Relaxed structures: SrLaPt2P2

One point defect at a time was put into SrLaPt2P2: La-on-Pt antisite; Pt interstitial. The perfect cell has 48 atoms. Its lattice was held, and the atoms relaxed.

SrLaPt2P2 (P63/mmc), relaxed in r2SCAN+D3(BJ)-ATM:
{"group": "P6_3/mmc", "cell": {"a": 4.16, "c": 17.096}, "sites": [["La", "2a", 0, 0, 0], ["P", "4f", "1/3", "2/3", 0.1191], ["Pt", "4f", "1/3", "2/3", 0.6232], ["Sr", "2b", 0, 0, 0.25]]}

A neutral La-on-Pt antisite in SrLaPt2P2 (P63/mmc), 48-atom cell, relaxed in r2SCAN:
{"group": "P3m1", "cell": {"a": 8.343, "c": 17.202}, "sites": [["La", "1a", 0, 0, 0.1755], ["La", "1b", "1/3", "2/3", 0.5005], ["La", "1b", "1/3", "2/3", 0.9923], ["La", "3d", 0.3299, 0.1649, 0.5008], ["La", "3d", 0.3355, 0.1677, 0.9962], ["P", "1a", 0, 0, 0.618], ["P", "1a", 0, 0, 0.8825], ["P", "1c", "2/3", "1/3", 0.1231], ["P", "1c", "2/3", "1/3", 0.3898], ["P", "3d", 0.1649, 0.3298, 0.3772], ["P", "3d", 0.175, 0.3501, 0.1131], ["P", "3d", 0.5003, 0.0005, 0.878], ["P", "3d", 0.5004, 0.0009, 0.6179], ["Pt", "1a", 0, 0, 0.3596], ["Pt", "1c", "2/3", "1/3", 0.6218], ["Pt", "1c", "2/3", "1/3", 0.8763], ["Pt", "3d", 0.0052, 0.5026, 0.3813], ["Pt", "3d", 0.1661, 0.3323, 0.8747], ["Pt", "3d", 0.1668, 0.3337, 0.6218], ["Pt", "3d", 0.5032, 0.0063, 0.1179], ["Sr", "1b", "1/3", "2/3", 0.248], ["Sr", "1b", "1/3", "2/3", 0.748], ["Sr", "3d", 0.3336, 0.1668, 0.7485], ["Sr", "3d", 0.3785, 0.1892, 0.261]]}

A neutral La-on-Pt antisite in SrLaPt2P2 (P63/mmc), 48-atom cell, relaxed in PBEsol:
{"group": "P3m1", "cell": {"a": 8.274, "c": 17.008}, "sites": [["La", "1a", 0, 0, 0.1757], ["La", "1b", "1/3", "2/3", 0.5005], ["La", "1b", "1/3", "2/3", 0.9917], ["La", "3d", 0.3289, 0.1645, 0.5008], ["La", "3d", 0.3343, 0.1672, 0.9964], ["P", "1a", 0, 0, 0.6174], ["P", "1a", 0, 0, 0.8832], ["P", "1c", "2/3", "1/3", 0.1226], ["P", "1c", "2/3", "1/3", 0.3908], ["P", "3d", 0.1649, 0.3298, 0.3782], ["P", "3d", 0.1751, 0.3503, 0.1118], ["P", "3d", 0.5003, 0.0007, 0.879], ["P", "3d", 0.5005, 0.001, 0.6168], ["Pt", "1a", 0, 0, 0.3596], ["Pt", "1c", "2/3", "1/3", 0.622], ["Pt", "1c", "2/3", "1/3", 0.8759], ["Pt", "3d", 0.0046, 0.5023, 0.3815], ["Pt", "3d", 0.1661, 0.3322, 0.8741], ["Pt", "3d", 0.1669, 0.3337, 0.6225], ["Pt", "3d", 0.5028, 0.0055, 0.118], ["Sr", "1b", "1/3", "2/3", 0.2482], ["Sr", "1b", "1/3", "2/3", 0.7479], ["Sr", "3d", 0.3338, 0.1669, 0.7484], ["Sr", "3d", 0.3783, 0.1892, 0.2608]]}

A neutral La-on-Pt antisite in SrLaPt2P2 (P63/mmc), 48-atom cell, relaxed in r2SCAN+D3(BJ)-ATM:
{"group": "P3m1", "cell": {"a": 8.321, "c": 17.096}, "sites": [["La", "1a", 0, 0, 0.1764], ["La", "1b", "1/3", "2/3", 0.5004], ["La", "1b", "1/3", "2/3", 0.9923], ["La", "3d", 0.3296, 0.1648, 0.5008], ["La", "3d", 0.335, 0.1675, 0.9964], ["P", "1a", 0, 0, 0.6182], ["P", "1a", 0, 0, 0.8824], ["P", "1c", "2/3", "1/3", 0.1227], ["P", "1c", "2/3", "1/3", 0.3897], ["P", "3d", 0.1649, 0.3299, 0.377], ["P", "3d", 0.1747, 0.3495, 0.1133], ["P", "3d", 0.5003, 0.0006, 0.8779], ["P", "3d", 0.5004, 0.0009, 0.618], ["Pt", "1a", 0, 0, 0.3598], ["Pt", "1c", "2/3", "1/3", 0.6221], ["Pt", "1c", "2/3", "1/3", 0.8759], ["Pt", "3d", 0.0051, 0.5025, 0.3811], ["Pt", "3d", 0.1662, 0.3323, 0.8744], ["Pt", "3d", 0.1669, 0.3337, 0.6222], ["Pt", "3d", 0.503, 0.0059, 0.118], ["Sr", "1b", "1/3", "2/3", 0.248], ["Sr", "1b", "1/3", "2/3", 0.748], ["Sr", "3d", 0.3337, 0.1668, 0.7485], ["Sr", "3d", 0.3786, 0.1893, 0.2604]]}

A neutral Pt interstitial in SrLaPt2P2 (P63/mmc), 48-atom cell, relaxed in r2SCAN:
{"group": "P-6m2", "cell": {"a": 8.343, "c": 17.202}, "sites": [["La", "2h", "1/3", "2/3", 0.2488], ["La", "6n", 0.3336, 0.1668, 0.247], ["P", "2g", 0, 0, 0.3657], ["P", "2i", "2/3", "1/3", 0.1296], ["P", "6n", 0.001, 0.5005, 0.3671], ["P", "6n", 0.1669, 0.3338, 0.1293], ["Pt", "1b", 0, 0, 0.5], ["Pt", "2g", 0, 0, 0.1266], ["Pt", "2i", "2/3", "1/3", 0.365], ["Pt", "6n", 0.0003, 0.5001, 0.1258], ["Pt", "6n", 0.1669, 0.3339, 0.3696], ["Sr", "1c", "1/3", "2/3", 0], ["Sr", "1d", "1/3", "2/3", 0.5], ["Sr", "3j", 0.3336, 0.1668, 0], ["Sr", "3k", 0.3795, 0.1898, 0.5]]}

A neutral Pt interstitial in SrLaPt2P2 (P63/mmc), 48-atom cell, relaxed in PBEsol:
{"group": "P-6m2", "cell": {"a": 8.274, "c": 17.008}, "sites": [["La", "2h", "1/3", "2/3", 0.2492], ["La", "6n", 0.3333, 0.1667, 0.2471], ["P", "2g", 0, 0, 0.3641], ["P", "2i", "2/3", "1/3", 0.1308], ["P", "6n", 0.0015, 0.5008, 0.3658], ["P", "6n", 0.167, 0.3339, 0.1305], ["Pt", "1b", 0, 0, 0.5], ["Pt", "2g", 0, 0, 0.1262], ["Pt", "2i", "2/3", "1/3", 0.3647], ["Pt", "6n", 0.0004, 0.5002, 0.1256], ["Pt", "6n", 0.1665, 0.3331, 0.3714], ["Sr", "1c", "1/3", "2/3", 0], ["Sr", "1d", "1/3", "2/3", 0.5], ["Sr", "3j", 0.3336, 0.1668, 0], ["Sr", "3k", 0.3811, 0.1905, 0.5]]}

A neutral Pt interstitial in SrLaPt2P2 (P63/mmc), 48-atom cell, relaxed in r2SCAN+D3(BJ)-ATM:
{"group": "P-6m2", "cell": {"a": 8.321, "c": 17.096}, "sites": [["La", "2h", "1/3", "2/3", 0.2489], ["La", "6n", 0.3336, 0.1668, 0.2469], ["P", "2g", 0, 0, 0.3651], ["P", "2i", "2/3", "1/3", 0.1296], ["P", "6n", 0.0012, 0.5006, 0.3671], ["P", "6n", 0.1669, 0.3338, 0.1293], ["Pt", "1b", 0, 0, 0.5], ["Pt", "2g", 0, 0, 0.1262], ["Pt", "2i", "2/3", "1/3", 0.3649], ["Pt", "6n", 0.0003, 0.5002, 0.1254], ["Pt", "6n", 0.1668, 0.3336, 0.3702], ["Sr", "1c", "1/3", "2/3", 0], ["Sr", "1d", "1/3", "2/3", 0.5], ["Sr", "3j", 0.3335, 0.1668, 0], ["Sr", "3k", 0.3798, 0.1899, 0.5]]}
